Relaxed structures: amorphous La52Al48 oxide

A learned potential made each cell by melting and quenching, and DFT then relaxed it at 0 K.

A cell of the glass, with its volume free (Al19La21O60), relaxed in r2SCAN+rVV10:
100
Lattice="11.4035 0 0 0 11.4035 0 0 0 11.4035" pbc="T T T"
Al 8.243 8.527 0.049
O 8.897 10.175 0.045
O 7.613 1.414 0.118
Al 0.035 8.366 0.061
O 1.142 7.082 0.387
Al 0.039 2.196 0.646
O 1.699 2.668 0.775
O 11.256 0.455 0.864
La 5.348 1.948 0.903
Al 7.941 11.347 0.964
O 8.384 4.424 1.179
O 7.32 7.594 1.205
O 4.635 6.459 1.335
La 2.178 11.203 1.253
O 0.184 9.412 1.438
Al 10.083 4.821 1.466
O 6.565 10.498 1.628
O 10.683 3.171 1.929
La 5.247 8.638 2.079
O 9.026 0.334 2.318
O 2.278 5.235 2.335
Al 10.524 10.68 2.264
O 4.632 3.696 2.394
Al 4.064 5.343 2.554
O 3.039 9.501 2.593
O 10.455 6.032 2.661
La 1.067 7.348 2.769
O 6.517 1.57 2.897
O 2.922 1.147 3.101
La 8.442 2.785 3.051
La 1.456 3.172 3.307
O 9.725 9.41 3.424
O 0.14 11.292 3.669
La 8.458 6.817 3.921
O 6.629 8.576 3.96
La 7.497 10.796 3.975
O 4.33 6.265 4.076
O 7.792 4.617 4.198
La 4.786 2.107 4.318
O 0.645 8.763 4.722
La 2.468 10.761 4.665
Al 10.821 10.031 4.793
O 3.009 3.843 5.041
O 1.646 6.361 5.069
O 11.357 3.302 5.165
Al 3.212 5.572 5.224
O 5.524 11.324 5.267
O 8.101 1.912 5.457
O 9.343 10.564 5.699
La 5.32 8.076 5.803
O 3.166 8.826 5.775
Al 1.675 7.96 5.889
O 9.578 6.334 6.061
O 6.94 6.509 6.125
La 10.284 1.556 6.23
O 0.563 10.836 6.344
O 2.718 1.133 6.398
O 5.393 2.796 6.433
La 7.357 4.137 6.395
La 11.396 5.267 6.711
O 3.623 5.823 6.899
La 6.42 0.775 7.294
La 3.177 3.182 7.35
Al 8.853 10.158 7.309
O 1.061 7.614 7.423
O 7.211 9.453 7.383
Al 1.611 0.275 7.503
O 10.103 3.517 7.93
La 8.268 7.085 7.888
O 9.86 9 8.065
O 8.899 0.252 8.193
O 0.381 1.36 8.174
O 5.279 7.724 8.285
O 5.666 4.844 8.369
Al 4.468 6.155 8.397
O 7.238 2.67 8.51
Al 11.328 8.17 8.547
O 1.394 3.986 8.827
Al 0.033 2.911 8.915
O 10.633 6.567 8.853
Al 6.137 9.152 8.853
O 2.465 11.238 8.935
O 4.554 1.953 9.049
O 5.343 10.682 8.986
Al 5.74 3.288 9.162
Al 4.003 0.27 9.584
O 8.303 5.613 9.835
O 0.327 9.173 9.942
La 10.467 11.201 9.897
O 3.81 5.837 9.972
O 7.194 8.396 10.026
Al 9.905 6.123 10.35
O 10.76 2.255 10.42
La 8.53 3.219 10.379
O 6.031 3.64 10.845
O 10.764 4.912 11.235
La 2.029 5.064 11.152
La 6.225 5.959 11.184
O 9.798 7.643 11.25
O 3.977 0.275 11.333

A cell of the glass, with its volume free (Al19La21O60), relaxed in r2SCAN+rVV10:
100
Lattice="11.2008 0 0 0 11.2008 0 0 0 11.2008" pbc="T T T"
O 7.9 8.8 0.196
O 1.92 1.799 0.277
O 4.212 5.78 0.29
O 0.829 4.964 0.384
La 6.69 6.458 0.433
O 6.924 3.992 0.588
O 4.912 8.297 0.656
Al 7.249 10.4 0.745
Al 3.298 7.372 0.826
O 2.507 9.114 1.198
La 3.993 0.589 1.35
La 10.981 1.459 1.325
O 8.642 0.022 1.442
O 9.351 3.316 1.396
La 2.858 4.295 1.52
La 9.843 8.89 1.454
O 8.702 6.566 1.755
O 5.983 10.66 2.021
La 10.57 5.355 2.094
O 2.655 6.588 2.312
O 6.409 6.325 2.876
O 2.486 0.907 2.987
La 7.37 3.802 2.987
O 10.959 10.957 3.037
O 8.104 8.757 3.146
O 0.896 4.025 3.2
La 5.56 8.618 3.165
O 11.121 7.725 3.301
La 1.776 9.78 3.272
Al 8.015 6.965 3.419
O 5.507 2.37 3.618
La 8.712 11.149 3.814
O 3.434 4.186 3.958
O 8.538 2.297 4.22
O 8.993 5.68 4.247
O 3.956 9.814 4.383
La 2.233 5.999 4.534
La 1.133 2.203 4.6
Al 4.822 3.545 4.772
O 4.31 7.084 4.811
Al 10.897 8.087 4.99
La 4.977 0.537 5.15
O 7.073 7.494 5.072
O 6.141 4.635 5.169
O 6.98 10.356 5.281
Al 5.783 6.321 5.416
O 1.26 8.847 5.423
O 9.568 9.074 5.615
O 10.39 1.148 5.71
Al 9.113 2.362 5.882
Al 9.601 5.573 5.901
O 11.14 6.526 5.905
Al 7.801 8.891 5.882
O 2.442 0.792 6.035
O 4.396 2.672 6.224
O 9.805 3.905 6.422
La 3.633 8.688 6.546
O 1.585 3.319 6.693
La 0.28 10.635 6.943
Al 2.901 2.219 7.017
O 7.857 2.091 7.065
O 2.455 6.726 7.084
O 8.732 6.333 7.191
O 5.487 6.524 7.161
Al 0.77 6.928 7.487
O 4.984 10.907 7.462
O 7.331 8.868 7.595
La 7.485 4.434 8.001
O 0.173 8.44 8.134
O 2.401 9.991 8.06
Al 6.274 7.63 8.252
La 7.202 0.299 8.382
O 3.287 1.604 8.65
Al 3.649 11.098 8.565
O 0.427 0.951 8.683
La 0.018 3.43 8.655
O 9.352 10.546 8.744
O 0.366 5.831 8.793
La 3.726 5.676 9.015
La 9.225 7.966 9.044
O 4.859 8.328 9.032
O 5.506 4.247 9.247
O 7.193 6.708 9.389
O 2.33 3.92 9.548
Al 10.348 0.38 9.739
O 9.084 4.278 9.662
O 7.218 2.171 10.037
Al 2.892 2.414 10.164
La 1.506 9.402 10.214
O 3.708 10.587 10.283
O 9.879 1.894 10.445
Al 5.026 9.377 10.442
Al 0.734 6.278 10.463
O 2.288 7.164 10.473
O 6.284 10.617 10.471
Al 5.899 3.2 10.58
Al 8.586 3.109 10.925
O 10.816 7.554 10.93
O 10.992 10.659 11.111
O 4.384 2.549 11.198

A cell of the glass, with its volume free (Al19La21O60), relaxed in r2SCAN+rVV10:
100
Lattice="11.236 0 0 0 11.236 0 0 0 11.236" pbc="T T T"
La 9.685 2.391 0.23
La 5.655 8.26 0.171
O 3.222 0.457 0.261
O 4.54 5.976 0.379
La 5.151 2.239 0.476
O 5.61 10.782 0.51
Al 2.153 3.519 0.561
O 7.321 6.355 0.555
O 10.271 0.058 0.722
O 7.535 1.378 0.702
Al 6.05 5.141 0.741
O 1.179 5.062 0.8
La 9.88 8.942 0.962
O 1.015 9.463 1.371
La 2.37 7.537 1.464
O 8.814 4.32 1.615
Al 6.947 0.049 1.739
O 3.219 2.98 1.806
O 7.507 9.502 1.813
O 5.979 3.946 1.988
Al 8.251 5.951 2.021
O 4.374 8.611 2.14
O 9.739 6.839 2.285
La 3.688 10.939 2.403
O 5.698 0.905 2.763
O 10.295 2.291 2.828
La 11.06 4.49 2.952
O 8.183 0.248 3.243
La 10.831 0.143 3.286
La 7.887 2.814 3.276
O 7.13 6.453 3.303
Al 8.049 9.746 3.507
O 9.721 9.164 3.628
La 4.154 4.021 3.719
O 1.883 0.118 3.919
Al 9.995 7.441 3.93
O 3.319 6.262 3.984
O 0.244 6.555 4.248
O 1.627 3.889 4.251
La 5.092 7.925 4.326
O 2.039 8.549 4.268
O 9.136 4.69 4.429
O 4.192 10.12 4.684
Al 1.894 6.909 4.836
O 6.982 9.39 4.797
O 4.032 2.078 4.895
O 6.514 4.265 4.892
Al 7.62 5.761 4.895
Al 2.447 10.04 4.995
La 5.858 0.501 5.266
O 8.985 7.06 5.316
La 1.774 2.063 5.445
O 7.771 2.01 5.597
O 11.005 0.43 5.719
O 6.398 6.621 6.058
Al 7.008 3.443 6.363
La 10.673 5.549 6.505
O 1.605 6.662 6.532
O 1.845 10.298 6.626
O 0.096 3.33 6.911
La 8.103 8.594 6.925
La 9.561 1.722 7.059
O 4.297 0.097 7.22
O 4.595 8.331 7.157
O 5.778 2.706 7.289
O 8.258 4.317 7.259
Al 0.07 10.523 7.305
O 6.74 10.49 7.41
O 9.528 10.419 7.486
Al 5.527 6.852 7.601
O 2.904 2 7.824
Al 5.14 9.873 7.82
Al 2.511 0.183 7.872
Al 4.641 1.719 8.023
O 9.677 6.987 8.155
O 0.758 0.633 8.355
O 4.353 5.923 8.536
La 2.421 7.723 8.524
O 0.379 9.144 8.572
O 6.85 7.212 8.687
La 1.251 3.29 8.913
O 1.348 5.646 9.215
O 2.971 10.449 9.238
O 8.988 1.667 9.327
La 8.129 5.361 9.33
Al 10.307 8.194 9.255
O 5.421 9.666 9.532
O 5.156 1.138 9.587
La 7.698 11.094 9.617
Al 4.377 5.056 10.043
O 8.994 9.117 10.027
O 10.249 4.498 10.124
Al 4.36 10.902 10.329
O 3.258 3.741 10.388
O 6.01 4.288 10.394
Al 0.245 5.671 10.579
O 10.969 7.348 10.711
O 3.226 8.152 10.774
La 1.102 11.047 10.759
O 0.944 2.371 11.137

A cell of the glass, with its volume free (Al19La21O60), relaxed in r2SCAN+rVV10:
100
Lattice="11.4193 0 0 0 11.4193 0 0 0 11.4193" pbc="T T T"
La 1.044 3.376 0.099
O 8.707 8.046 0.237
La 5.998 0.17 0.251
O 0.288 5.604 0.286
O 11.399 10.442 0.661
Al 11.128 0.802 0.848
Al 7.084 8.446 0.854
O 1.368 1.264 1.244
La 6.096 3.997 1.267
La 9.635 5.852 1.252
O 3.656 8.085 1.341
O 7.209 1.829 1.442
O 6.387 7.039 1.635
O 10.604 3.118 1.673
O 9.635 0.678 1.76
La 1.563 6.933 1.807
O 7.429 9.883 1.795
Al 8.907 2.362 2.022
O 8.232 4.157 1.989
La 2.56 10.727 1.954
O 4.07 5.462 2.137
La 9.769 9.655 2.191
O 4.985 0.02 2.345
Al 4.745 7.087 2.266
O 1.698 4.138 2.448
O 10.754 7.577 2.387
O 4.36 2.809 2.528
Al 0.14 3.59 3.143
Al 3.356 4.149 3.073
Al 4.425 1.297 3.408
O 1.783 8.884 3.355
La 7.241 0.198 3.463
O 10.688 5.052 3.611
O 8.61 2.125 3.804
O 2.923 0.61 3.926
O 4.483 7.651 3.927
O 9.202 10.64 4.328
O 0.225 2.369 4.365
O 6.207 4.745 4.382
La 8.545 4.405 4.535
Al 2.839 8.055 4.471
O 8.58 6.771 4.575
O 1.976 6.481 4.656
O 5.562 1.301 4.776
O 3.376 4.017 4.855
La 10.808 7.099 4.953
O 6.894 9.432 5.202
La 6.433 7.051 5.257
La 10.022 1.238 5.615
La 2.032 1.693 5.735
Al 2.388 5.187 5.786
Al 8.508 9.867 5.798
La 5.587 3.377 6.046
O 3.025 8.843 6.032
O 9.908 8.982 6.307
O 0.521 0.117 6.395
O 9.356 3.339 6.4
La 5.091 10.504 6.377
O 1.426 4.014 6.65
O 7.925 11.247 6.807
O 7.125 5.188 7.039
O 3.854 0.904 7.101
O 3.369 5.916 7.104
O 0.296 6.98 7.1
Al 3.539 7.707 7.316
O 5.291 7.87 7.306
La 0.552 9.432 7.299
Al 8.106 0.694 8.338
O 9.808 1.192 8.295
O 7.095 2.178 8.314
Al 1.127 3.646 8.296
O 4.806 3.821 8.314
La 8.971 3.915 8.493
O 1.311 1.942 8.591
O 2.425 8.216 8.565
Al 3.699 5.111 8.712
O 5.155 10.335 8.711
O 7.787 8.476 8.846
La 6.606 6.358 8.893
O 11.134 4.175 9.125
Al 11.328 0.98 9.157
La 3.347 0.697 9.302
La 0.441 6.516 9.34
Al 6.697 9.738 9.343
Al 5.952 3 9.399
O 2.231 4.509 9.399
O 0.817 10.852 9.399
O 9.238 6.24 9.638
O 10.652 8.718 9.611
O 4.43 6.313 9.721
O 7.604 11.181 9.73
Al 9.1 7.974 9.9
O 6.856 4.235 10.269
O 5.016 1.992 10.472
La 3.751 8.535 10.496
Al 0.397 9.599 10.611
O 10.96 1.634 10.734
O 6.145 9.041 10.904
O 1.419 8.287 11.165
O 3.64 10.824 11.218
